Relaxed crystal structures

V3Cr2Al2C3 (R-3m), relaxed in r2SCAN:
{"group": "R-3m", "cell": {"a": 2.908, "c": 46.162}, "sites": [["V", "3a", 0, 0, 0], ["V", "6c", 0, 0, 0.1908], ["Cr", "6c", 0, 0, 0.2848], ["Al", "6c", 0, 0, 0.0957], ["C", "3b", 0, 0, 0.5], ["C", "6c", 0, 0, 0.3603]]}

V3Cr2Al2C3 (R-3m), no spin, relaxed in r2SCAN:
{"group": "R-3m", "cell": {"a": 2.865, "c": 45.956}, "sites": [["V", "3a", 0, 0, 0], ["V", "6c", 0, 0, 0.1913], ["Cr", "6c", 0, 0, 0.284], ["Al", "6c", 0, 0, 0.0948], ["C", "3b", 0, 0, 0.5], ["C", "6c", 0, 0, 0.3605]]}

Ti2Ta3Al2C3 (R-3m), relaxed in r2SCAN:
{"group": "R-3m", "cell": {"a": 3.08, "c": 49.297}, "sites": [["Ta", "3a", 0, 0, 0], ["Ti", "6c", 0, 0, 0.1898], ["Ta", "6c", 0, 0, 0.2811], ["Al", "6c", 0, 0, 0.0976], ["C", "3b", 0, 0, 0.5], ["C", "6c", 0, 0, 0.36]]}

Ti3W2C5 (R-3m), no spin, relaxed in r2SCAN:
{"group": "R-3m", "cell": {"a": 3.025, "c": 38.265}, "sites": [["C", "3a", 0, 0, 0], ["C", "6c", 0, 0, 0.1997], ["C", "6c", 0, 0, 0.2674], ["W", "6c", 0, 0, 0.0995], ["Ti", "3b", 0, 0, 0.5], ["Ti", "6c", 0, 0, 0.3665]]}

Ti3W2C5 (R-3m), relaxed in r2SCAN:
{"group": "R-3m", "cell": {"a": 3.025, "c": 38.265}, "sites": [["C", "3a", 0, 0, 0], ["C", "6c", 0, 0, 0.1997], ["C", "6c", 0, 0, 0.2674], ["W", "6c", 0, 0, 0.0995], ["Ti", "3b", 0, 0, 0.5], ["Ti", "6c", 0, 0, 0.3665]]}
